Relaxed surfaces of Pd7Fe2 (P-31m)

Miller indices refer to the conventional cell with roughly a = 4.8 Å, c = 6.6 Å. A slab's termination, or an adsorbate's site, needn't be the most stable one. Unless it was free, the lattice is the bulk crystal's, which may come from another functional.

A (2-1-11) slab with O added as an adsorbate (8 Fe, 1 O and 28 Pd atoms, net moment 34.5 μB), relaxed in RPBE with the first 18 atoms held:
37
Lattice="8.2865 0 0 4.0214 7.2454 0 0 0 21.2071" pbc="T T F"
Pd 5.536 0.053 5.913
Pd 9.586 2.395 5.93
Pd 4.218 2.483 5.917
Pd 8.046 4.736 5.908
Pd 2.733 4.815 5.913
Pd 6.747 7.22 5.93
Pd 12.277 7.227 5.962
Fe 6.879 2.333 6.125
Fe 5.378 4.882 6.125
Fe 6.867 0.796 8.143
Fe 4.029 5.618 8.143
Pd 1.275 0.751 8.239
Pd 4.192 0.795 8.249
Pd 5.445 3.205 8.247
Pd 8.183 3.169 8.199
Pd 2.729 3.28 8.249
Pd 6.742 5.617 8.199
Pd 9.618 5.662 8.158
Pd 2.754 1.621 10.46
Pd 8.124 1.568 10.459
Pd 6.703 3.946 10.529
Pd 9.597 4 10.529
Pd 5.313 6.343 10.459
Pd 10.886 6.408 10.48
Pd 8.155 6.45 10.529
Fe 5.447 1.554 10.562
Fe 4.002 4.008 10.562
Pd 4.025 2.369 12.741
Fe 10.864 4.703 12.73
Fe 9.384 7.217 12.73
Pd 6.739 2.311 12.762
Pd 9.564 2.372 12.77
Pd 5.291 4.771 12.762
Pd 8.137 4.79 12.78
Pd 6.716 7.211 12.77
Pd 12.192 7.177 12.86
O 10.495 6.178 13.831

A (2-1-11) slab (8 Fe and 28 Pd atoms, net moment 33.9 μB), relaxed in RPBE with the first 18 atoms held:
36
Lattice="8.2865 0 0 4.0214 7.2454 0 0 0 21.2071" pbc="T T F"
Pd 5.536 0.053 5.913
Pd 9.586 2.395 5.93
Pd 4.218 2.483 5.917
Pd 8.046 4.736 5.908
Pd 2.733 4.815 5.913
Pd 6.747 7.22 5.93
Pd 12.277 7.227 5.962
Fe 6.879 2.333 6.125
Fe 5.378 4.882 6.125
Fe 6.867 0.796 8.143
Fe 4.029 5.618 8.143
Pd 1.275 0.751 8.239
Pd 4.192 0.795 8.249
Pd 5.445 3.205 8.247
Pd 8.183 3.169 8.199
Pd 2.729 3.28 8.249
Pd 6.742 5.617 8.199
Pd 9.618 5.662 8.158
Pd 2.746 1.617 10.477
Pd 8.115 1.571 10.465
Pd 9.583 3.994 10.515
Pd 5.312 6.332 10.465
Pd 8.143 6.441 10.515
Pd 10.88 6.405 10.464
Fe 5.44 1.569 10.572
Pd 6.708 3.949 10.56
Fe 4.012 3.995 10.572
Fe 5.428 0.032 12.593
Fe 2.662 4.73 12.593
Pd 6.772 2.311 12.806
Pd 4.052 2.385 12.76
Pd 9.582 2.396 12.789
Pd 5.308 4.8 12.806
Pd 8.291 4.881 12.813
Pd 12.108 7.128 12.793
Pd 6.745 7.215 12.789
